Relaxed structures from a DFT study of S on N's site at the threading edge (a-type) dislocation in GaN (P63mc)

They can include metastable forms and reference structures, such as a clean host or a free molecule. Learned potentials proposed many of the starting structures, and made any amorphous part.

The defect in the dipole's cell (Ga340N339S, charge -1), relaxed in r2SCAN:
680
Lattice="27.1054 0 -0.0001 1.511 27.6512 -0.0001 0 0 10.3674" pbc="T T T"
Ga 19.518 1.544 0.001
Ga 16.186 1.612 0.001
Ga 22.854 1.592 0
Ga 12.809 1.784 0.004
Ga 26.244 1.753 0.002
Ga 2.554 1.942 0.003
Ga 9.419 1.958 0.004
Ga 5.992 2.131 0
Ga 17.881 4.289 0
Ga 21.159 4.274 0
Ga 14.591 4.387 0
Ga 4.12 4.738 0.004
Ga 7.863 4.76 0.005
Ga 19.521 7.01 0
Ga 16.335 7.076 0.001
Ga 13.167 7.213 -0.001
Ga 10.042 7.407 0.001
Ga 17.975 9.808 0.003
Ga 21.073 9.769 0
Ga 24.166 9.84 0
Ga 14.912 9.944 0.005
Ga 27.199 10.03 0
Ga 11.897 10.133 0.005
Ga 8.969 10.418 0.001
Ga 19.523 12.547 0
Ga 16.495 12.691 0.004
Ga 13.502 12.898 0.005
Ga 10.527 13.124 0.006
Ga 4.453 13.264 0
Ga 7.515 13.286 0.004
Ga 18.041 15.411 0
Ga 15.073 15.666 0.006
Ga 12.076 15.863 0.008
Ga 2.902 15.972 -0.001
Ga 9.046 16.014 0.008
Ga 5.972 16.054 0.004
Ga 19.625 18.002 0.037
Ga 16.702 18.428 0.007
Ga 13.676 18.608 0.011
Ga 10.612 18.749 0.009
Ga 4.392 18.797 0.003
Ga 7.508 18.817 0.007
Ga 15.42 21.317 0.01
Ga 26.675 21.377 0.012
Ga 2.722 21.502 0.003
Ga 12.28 21.462 0.008
Ga 5.91 21.566 0.005
Ga 9.102 21.55 0.006
Ga 21.021 23.65 0.005
Ga 17.459 23.967 0.008
Ga 14.104 24.105 0.007
Ga 27.975 24.127 0
Ga 10.79 24.243 0.005
Ga 4.209 24.258 0.002
Ga 7.503 24.297 0.004
Ga 19.34 26.483 0
Ga 15.914 26.691 0.006
Ga 26.141 26.663 0.002
Ga 2.448 26.855 0.003
Ga 12.537 26.857 0.005
Ga 5.834 27.005 0.002
Ga 9.168 27.005 0.003
Ga 18.433 21.246 0.068
N 17.977 9.814 1.948
N 21.076 9.774 1.944
N 24.17 9.848 1.943
N 27.213 10.042 1.943
N 3.036 10.372 1.925
N 8.943 10.42 1.929
N 5.989 10.65 1.904
N 19.525 12.558 1.935
N 22.575 12.57 1.93
N 16.501 12.704 1.946
N 25.587 12.759 1.935
N 1.438 13.061 1.934
N 10.533 13.136 1.944
N 4.44 13.291 1.932
N 7.528 13.314 1.935
N 21.039 15.281 1.9
N 18.041 15.426 1.933
N 24.03 15.449 1.922
N 26.98 15.777 1.93
N 2.892 15.988 1.938
N 9.058 16.032 1.947
N 5.973 16.068 1.943
N 19.56 18.09 1.936
N 22.484 18.111 1.869
N 16.676 18.444 1.947
N 25.377 18.493 1.902
N 1.3 18.698 1.939
N 4.392 18.804 1.947
N 23.503 21.162 1.905
N 19.517 1.525 1.966
N 16.187 1.589 1.968
N 22.852 1.568 1.966
N 26.248 1.726 1.966
N 12.808 1.758 1.969
N 2.56 1.916 1.97
N 9.415 1.937 1.971
N 5.992 2.097 1.977
N 17.88 4.276 1.963
N 21.161 4.259 1.962
N 24.467 4.329 1.962
N 14.584 4.374 1.965
N 0.727 4.493 1.965
N 11.238 4.543 1.968
N 4.167 4.71 1.975
N 7.815 4.734 1.977
N 19.522 7.006 1.956
N 22.73 7.024 1.955
N 16.322 7.074 1.958
N 25.953 7.136 1.955
N 13.12 7.215 1.96
N 2.092 7.355 1.954
N 9.891 7.418 1.958
N 5.212 7.797 1.955
N 6.78 7.809 1.956
N 14.906 9.955 1.952
N 11.878 10.147 1.951
N 13.508 12.916 1.951
N 15.079 15.685 1.951
N 12.084 15.881 1.95
N 13.67 18.626 1.954
N 7.511 18.824 1.951
N 10.615 18.761 1.953
N 18.492 21.186 2.003
N 15.435 21.314 1.964
N 26.633 21.357 1.963
N 2.708 21.494 1.956
N 9.104 21.547 1.959
N 12.284 21.46 1.961
N 5.908 21.56 1.957
N 21.014 23.624 1.976
N 17.47 23.911 1.973
N 24.574 23.896 1.961
N 14.108 24.08 1.968
N 27.976 24.094 1.962
N 4.209 24.236 1.963
N 10.793 24.226 1.966
N 7.505 24.281 1.964
N 22.71 26.449 1.971
N 19.34 26.457 1.972
N 26.144 26.635 1.967
N 15.919 26.654 1.97
N 2.449 26.824 1.966
N 12.539 26.83 1.969
N 5.832 26.98 1.969
N 9.173 26.982 1.97
Ga 22.142 19.947 2.423
Ga 19.896 19.961 2.426
Ga 24.023 17.288 2.544
Ga 17.846 0.666 2.593
Ga 21.188 0.658 2.592
Ga 14.462 0.838 2.598
Ga 24.582 0.818 2.595
Ga 0.887 1.005 2.597
Ga 11.076 1.016 2.598
Ga 4.306 1.179 2.595
Ga 7.675 1.183 2.595
Ga 16.215 3.437 2.595
Ga 19.518 3.373 2.594
Ga 22.826 3.414 2.593
Ga 12.877 3.596 2.597
Ga 26.181 3.562 2.595
Ga 2.48 3.754 2.6
Ga 9.495 3.778 2.601
Ga 5.992 3.974 2.601
Ga 17.908 6.12 2.595
Ga 21.132 6.101 2.594
Ga 14.686 6.218 2.596
Ga 24.37 6.17 2.593
Ga 0.526 6.329 2.593
Ga 11.448 6.383 2.595
Ga 3.817 6.533 2.595
Ga 8.174 6.559 2.598
Ga 19.519 8.846 2.595
Ga 16.403 8.916 2.599
Ga 22.649 8.864 2.594
Ga 25.756 8.974 2.595
Ga 13.324 9.059 2.6
Ga 1.701 9.182 2.598
Ga 10.292 9.25 2.602
Ga 4.611 9.554 2.593
Ga 7.378 9.572 2.594
Ga 17.981 11.649 2.596
Ga 21.058 11.606 2.59
Ga 24.133 11.684 2.589
Ga 14.946 11.8 2.599
Ga 27.156 11.888 2.591
Ga 11.947 11.999 2.599
Ga 3.008 12.196 2.592
Ga 8.973 12.242 2.597
Ga 5.988 12.407 2.595
Ga 19.515 14.381 2.585
Ga 22.577 14.393 2.579
Ga 16.498 14.539 2.598
Ga 25.59 14.599 2.584
Ga 13.523 14.766 2.599
Ga 1.439 14.897 2.586
Ga 10.528 14.969 2.599
Ga 4.448 15.097 2.595
Ga 7.507 15.119 2.599
Ga 21.046 17.084 2.552
Ga 18.041 17.246 2.6
Ga 15.119 17.534 2.599
Ga 26.94 17.621 2.574
Ga 12.106 17.718 2.6
Ga 2.866 17.812 2.592
Ga 5.954 17.89 2.597
Ga 9.048 17.855 2.599
Ga 16.918 20.261 2.625
Ga 25.118 20.306 2.561
Ga 1.148 20.519 2.596
Ga 13.819 20.458 2.602
Ga 4.321 20.63 2.595
Ga 10.673 20.591 2.599
Ga 7.502 20.653 2.597
Ga 19.127 22.933 2.601
Ga 22.92 22.904 2.568
Ga 15.733 23.131 2.593
Ga 26.335 23.16 2.589
Ga 2.573 23.318 2.59
Ga 12.413 23.29 2.595
Ga 5.866 23.392 2.593
Ga 9.136 23.38 2.595
Ga 21.026 25.525 2.586
Ga 17.58 25.734 2.6
Ga 24.473 25.718 2.591
Ga 14.189 25.91 2.597
Ga 27.89 25.917 2.595
Ga 4.169 26.071 2.594
Ga 7.502 26.122 2.594
Ga 10.826 26.064 2.596
N 17.91 6.124 4.548
N 21.125 6.108 4.547
N 14.709 6.218 4.548
N 24.346 6.176 4.545
N 0.446 6.32 4.542
N 11.533 6.37 4.546
N 3.562 6.491 4.524
N 8.438 6.515 4.526
N 19.515 8.839 4.54
N 16.403 8.905 4.542
N 22.642 8.856 4.537
N 13.341 9.043 4.542
N 25.742 8.961 4.535
N 1.665 9.162 4.532
N 10.334 9.226 4.538
N 4.54 9.538 4.505
N 7.454 9.556 4.507
N 17.968 11.63 4.535
N 21.056 11.59 4.529
N 24.142 11.665 4.527
N 14.938 11.783 4.541
N 27.163 11.871 4.53
N 11.943 11.978 4.542
N 3.007 12.188 4.524
N 8.98 12.235 4.529
N 5.991 12.37 4.515
N 19.498 14.347 4.517
N 22.59 14.362 4.51
N 16.491 14.527 4.537
N 25.601 14.585 4.52
N 13.515 14.746 4.543
N 1.451 14.883 4.526
N 10.522 14.957 4.54
N 4.458 15.079 4.529
N 7.502 15.101 4.533
N 21.032 16.998 4.462
N 18.069 17.244 4.525
N 24.008 17.277 4.473
N 15.137 17.518 4.545
N 26.933 17.606 4.521
N 12.111 17.707 4.547
N 2.866 17.802 4.534
N 9.047 17.846 4.543
N 5.953 17.882 4.54
N 20.241 19.862 4.506
N 21.816 19.863 4.486
N 24.964 20.296 4.514
N 28.203 20.518 4.547
N 4.307 20.633 4.548
N 7.502 20.655 4.55
N 22.858 22.958 4.54
N 17.841 0.694 4.561
N 21.192 0.69 4.56
N 24.582 0.85 4.558
N 14.463 0.86 4.561
N 0.886 1.034 4.56
N 11.078 1.038 4.562
N 4.312 1.213 4.565
N 7.671 1.214 4.566
N 19.516 3.391 4.555
N 22.824 3.436 4.555
N 16.215 3.454 4.556
N 12.885 3.61 4.557
N 26.174 3.583 4.555
N 2.468 3.769 4.563
N 9.509 3.788 4.565
N 5.994 4.034 4.577
N 17.091 20.247 4.567
N 13.878 20.453 4.559
N 10.69 20.59 4.553
N 19.188 22.958 4.566
N 15.76 23.137 4.561
N 26.308 23.175 4.554
N 2.564 23.335 4.553
N 12.423 23.3 4.559
N 5.865 23.406 4.554
N 9.138 23.392 4.556
N 21.025 25.571 4.566
N 17.588 25.75 4.566
N 24.467 25.751 4.559
N 14.193 25.929 4.561
N 27.887 25.944 4.558
N 4.172 26.099 4.559
N 7.503 26.142 4.559
N 10.824 26.087 4.561
Ga 4.884 7.715 5.089
Ga 7.11 7.733 5.091
Ga 19.656 18.094 5.147
Ga 22.421 18.098 5.123
Ga 18.831 21.119 5.15
Ga 23.222 21.12 5.148
Ga 19.518 1.545 5.184
Ga 16.186 1.611 5.186
Ga 22.855 1.594 5.184
Ga 12.813 1.776 5.187
Ga 26.243 1.751 5.186
Ga 2.552 1.938 5.186
Ga 9.421 1.955 5.187
Ga 5.992 2.128 5.184
Ga 17.881 4.289 5.184
Ga 21.159 4.274 5.183
Ga 24.46 4.348 5.182
Ga 14.591 4.387 5.184
Ga 0.706 4.506 5.18
Ga 11.26 4.551 5.182
Ga 4.119 4.737 5.187
Ga 7.864 4.759 5.189
Ga 19.521 7.011 5.184
Ga 22.717 7.031 5.182
Ga 16.335 7.076 5.185
Ga 25.908 7.141 5.18
Ga 13.168 7.213 5.183
Ga 1.944 7.349 5.181
Ga 10.042 7.406 5.184
Ga 17.975 9.808 5.187
Ga 21.074 9.772 5.184
Ga 24.165 9.847 5.184
Ga 14.912 9.947 5.189
Ga 27.195 10.04 5.183
Ga 11.897 10.134 5.189
Ga 3.012 10.374 5.181
Ga 8.969 10.418 5.184
Ga 5.989 10.575 5.171
Ga 19.521 12.546 5.184
Ga 22.583 12.564 5.179
Ga 16.499 12.697 5.188
Ga 25.591 12.76 5.178
Ga 13.503 12.899 5.19
Ga 1.444 13.056 5.181
Ga 10.528 13.126 5.189
Ga 4.452 13.265 5.184
Ga 7.514 13.287 5.187
Ga 21.043 15.256 5.176
Ga 18.057 15.425 5.188
Ga 24.025 15.466 5.166
Ga 15.079 15.668 5.191
Ga 26.983 15.768 5.176
Ga 12.08 15.865 5.193
Ga 2.896 15.973 5.184
Ga 9.046 16.015 5.192
Ga 5.969 16.055 5.188
Ga 16.726 18.415 5.206
Ga 25.329 18.474 5.176
Ga 13.693 18.607 5.196
Ga 1.274 18.681 5.183
Ga 10.619 18.749 5.194
Ga 4.38 18.796 5.188
Ga 7.506 18.817 5.191
Ga 15.549 21.296 5.195
Ga 26.511 21.328 5.175
Ga 2.665 21.491 5.185
Ga 9.11 21.548 5.19
Ga 12.321 21.455 5.191
Ga 5.895 21.562 5.187
Ga 21.031 23.684 5.194
Ga 17.508 23.902 5.194
Ga 24.545 23.901 5.188
Ga 14.128 24.086 5.189
Ga 27.952 24.101 5.186
Ga 4.198 24.248 5.186
Ga 10.798 24.236 5.188
Ga 7.502 24.292 5.187
Ga 19.342 26.485 5.187
Ga 22.716 26.481 5.184
Ga 15.929 26.669 5.19
Ga 26.137 26.659 5.187
Ga 2.442 26.845 5.187
Ga 12.544 26.848 5.189
Ga 5.832 27 5.186
Ga 9.169 27.001 5.187
N 22.505 18.055 7.008
N 23.523 21.186 7.043
N 19.517 1.525 7.15
N 26.248 1.726 7.15
N 17.879 4.276 7.146
N 21.16 4.259 7.145
N 24.467 4.329 7.146
N 14.584 4.374 7.149
N 0.727 4.493 7.149
N 19.522 7.006 7.139
N 22.73 7.024 7.138
N 16.322 7.074 7.142
N 25.953 7.136 7.139
N 13.12 7.216 7.144
N 2.092 7.355 7.137
N 9.892 7.418 7.141
N 5.212 7.797 7.138
N 6.78 7.809 7.139
N 17.977 9.815 7.132
N 21.076 9.774 7.128
N 24.17 9.848 7.126
N 14.907 9.957 7.136
N 27.213 10.041 7.125
N 11.879 10.147 7.134
N 3.036 10.372 7.109
N 8.943 10.42 7.113
N 5.989 10.65 7.088
N 19.525 12.558 7.119
N 22.576 12.571 7.113
N 16.504 12.709 7.129
N 25.589 12.757 7.115
N 13.509 12.918 7.134
N 1.44 13.061 7.119
N 10.534 13.137 7.128
N 4.441 13.291 7.115
N 7.528 13.314 7.118
N 21.038 15.282 7.096
N 18.05 15.439 7.12
N 24.038 15.448 7.092
N 15.082 15.689 7.134
N 26.983 15.776 7.116
N 12.086 15.881 7.134
N 2.893 15.988 7.121
N 9.059 16.032 7.13
N 5.974 16.068 7.127
N 19.586 18.123 7.064
N 16.688 18.445 7.14
N 25.377 18.494 7.11
N 13.678 18.624 7.138
N 1.301 18.696 7.122
N 4.393 18.803 7.13
N 7.513 18.824 7.134
N 10.619 18.761 7.136
N 18.581 21.159 7.083
N 15.465 21.312 7.137
N 26.621 21.349 7.113
N 2.706 21.494 7.132
N 9.108 21.547 7.14
N 12.295 21.458 7.14
N 5.909 21.56 7.138
N 14.11 24.077 7.149
N 27.976 24.091 7.143
N 4.209 24.235 7.145
N 10.795 24.224 7.148
N 7.506 24.281 7.147
N 2.448 26.823 7.149
N 16.188 1.588 7.153
N 22.852 1.568 7.151
N 12.809 1.757 7.152
N 2.56 1.916 7.153
N 9.415 1.937 7.155
N 5.992 2.097 7.16
N 11.238 4.543 7.152
N 4.167 4.71 7.158
N 7.815 4.734 7.16
N 21.017 23.622 7.174
N 17.476 23.895 7.155
N 24.575 23.899 7.151
N 19.341 26.455 7.158
N 22.71 26.45 7.156
N 15.921 26.65 7.152
N 26.144 26.637 7.15
N 12.54 26.829 7.151
N 5.832 26.979 7.152
N 9.173 26.981 7.153
Ga 20.014 19.985 7.514
Ga 21.047 17.096 7.732
Ga 22.277 19.877 7.683
Ga 17.847 0.664 7.778
Ga 21.188 0.657 7.777
Ga 14.462 0.836 7.779
Ga 24.583 0.819 7.778
Ga 0.887 1.005 7.78
Ga 11.076 1.015 7.781
Ga 4.306 1.179 7.778
Ga 7.675 1.183 7.778
Ga 16.216 3.436 7.779
Ga 19.518 3.373 7.778
Ga 22.826 3.414 7.777
Ga 12.877 3.596 7.78
Ga 26.181 3.562 7.778
Ga 2.48 3.754 7.783
Ga 9.495 3.778 7.784
Ga 5.992 3.974 7.784
Ga 17.908 6.12 7.779
Ga 21.132 6.101 7.777
Ga 14.686 6.218 7.779
Ga 24.37 6.17 7.776
Ga 0.526 6.329 7.776
Ga 11.448 6.383 7.779
Ga 3.817 6.532 7.778
Ga 8.174 6.559 7.781
Ga 19.519 8.846 7.779
Ga 16.403 8.917 7.782
Ga 22.648 8.864 7.777
Ga 25.757 8.974 7.778
Ga 13.325 9.06 7.784
Ga 1.702 9.181 7.781
Ga 10.292 9.25 7.785
Ga 4.611 9.554 7.776
Ga 7.378 9.572 7.778
Ga 21.059 11.607 7.773
Ga 17.981 11.65 7.779
Ga 24.134 11.684 7.772
Ga 14.948 11.802 7.782
Ga 27.157 11.886 7.773
Ga 11.948 12 7.782
Ga 3.009 12.196 7.776
Ga 8.974 12.242 7.781
Ga 5.989 12.407 7.779
Ga 19.515 14.38 7.772
Ga 22.585 14.396 7.759
Ga 16.504 14.547 7.778
Ga 25.592 14.594 7.765
Ga 13.526 14.768 7.782
Ga 1.442 14.897 7.773
Ga 10.53 14.969 7.782
Ga 4.449 15.097 7.779
Ga 7.508 15.119 7.782
Ga 18.077 17.272 7.77
Ga 24.026 17.277 7.766
Ga 15.128 17.537 7.787
Ga 26.946 17.619 7.769
Ga 12.11 17.72 7.783
Ga 2.868 17.812 7.777
Ga 5.955 17.89 7.78
Ga 9.05 17.856 7.782
Ga 16.972 20.276 7.768
Ga 25.12 20.315 7.79
Ga 1.144 20.523 7.766
Ga 13.835 20.459 7.774
Ga 4.322 20.631 7.774
Ga 10.678 20.592 7.778
Ga 7.504 20.653 7.777
Ga 19.118 22.91 7.792
Ga 22.929 22.888 7.776
Ga 15.732 23.13 7.776
Ga 26.338 23.15 7.768
Ga 2.574 23.317 7.773
Ga 12.414 23.288 7.777
Ga 5.867 23.391 7.776
Ga 9.136 23.38 7.777
Ga 21.027 25.519 7.777
Ga 17.581 25.727 7.775
Ga 24.475 25.719 7.776
Ga 14.189 25.909 7.778
Ga 27.89 25.915 7.775
Ga 4.17 26.071 7.776
Ga 7.502 26.121 7.777
Ga 10.827 26.064 7.778
N 22.709 19.673 9.469
N 17.843 0.694 9.746
N 21.19 0.685 9.745
N 14.456 0.875 9.742
N 24.583 0.853 9.741
N 0.889 1.042 9.743
N 11.075 1.045 9.745
N 4.313 1.216 9.748
N 7.67 1.217 9.749
N 19.516 3.39 9.739
N 22.823 3.434 9.738
N 16.215 3.455 9.74
N 12.883 3.616 9.74
N 26.174 3.584 9.739
N 2.47 3.771 9.747
N 9.508 3.791 9.748
N 17.91 6.124 9.732
N 21.125 6.107 9.731
N 14.709 6.218 9.732
N 24.345 6.174 9.729
N 0.447 6.319 9.726
N 11.532 6.371 9.729
N 3.564 6.49 9.707
N 8.438 6.516 9.71
N 19.514 8.838 9.723
N 16.403 8.905 9.726
N 22.641 8.854 9.721
N 13.341 9.042 9.726
N 25.743 8.957 9.719
N 1.669 9.156 9.716
N 10.334 9.226 9.722
N 4.542 9.537 9.688
N 7.455 9.556 9.69
N 17.968 11.63 9.719
N 21.054 11.586 9.713
N 24.145 11.656 9.711
N 14.936 11.779 9.724
N 27.176 11.855 9.713
N 11.942 11.977 9.725
N 3.011 12.186 9.707
N 8.98 12.233 9.713
N 5.993 12.368 9.699
N 19.5 14.35 9.704
N 22.6 14.347 9.691
N 16.481 14.518 9.717
N 25.635 14.542 9.701
N 13.511 14.743 9.727
N 1.462 14.878 9.711
N 10.52 14.954 9.723
N 4.463 15.076 9.713
N 7.503 15.099 9.716
N 21.057 17.017 9.657
N 18.045 17.231 9.701
N 24.099 17.17 9.684
N 15.119 17.514 9.731
N 26.972 17.598 9.706
N 12.101 17.703 9.729
N 2.885 17.798 9.718
N 9.045 17.843 9.726
N 5.96 17.88 9.723
N 16.89 20.277 9.723
N 25.258 20.352 9.725
N 1.2 20.526 9.721
N 13.802 20.453 9.731
N 4.341 20.634 9.727
N 10.667 20.59 9.733
N 7.506 20.654 9.731
N 22.904 22.933 9.743
N 15.721 23.157 9.749
N 26.351 23.205 9.737
N 2.583 23.346 9.737
N 12.408 23.307 9.742
N 5.87 23.409 9.737
N 9.134 23.395 9.739
N 17.566 25.793 9.741
N 24.474 25.757 9.743
N 14.183 25.944 9.743
N 27.897 25.963 9.739
N 4.177 26.106 9.742
N 7.503 26.146 9.742
N 10.82 26.092 9.744
N 5.994 4.035 9.76
N 19.081 23.009 9.759
N 21.023 25.553 9.754
S 20.136 20.087 9.854
Ga 4.885 7.715 10.273
Ga 7.11 7.733 10.275
Ga 21.059 15.256 10.345
Ga 22.522 18.072 10.309
Ga 25.356 18.493 10.317
Ga 23.47 21.087 10.315
Ga 24.46 4.346 10.366
Ga 0.707 4.506 10.364
Ga 11.258 4.554 10.365
Ga 22.717 7.029 10.366
Ga 25.908 7.138 10.364
Ga 1.946 7.346 10.365
Ga 3.013 10.372 10.364
Ga 5.99 10.575 10.355
Ga 22.584 12.553 10.362
Ga 25.605 12.735 10.363
Ga 1.447 13.053 10.362
Ga 24.062 15.406 10.358
Ga 26.989 15.765 10.353
Ga 1.298 18.688 10.363
Ga 24.566 23.906 10.363
Ga 22.716 26.472 10.366
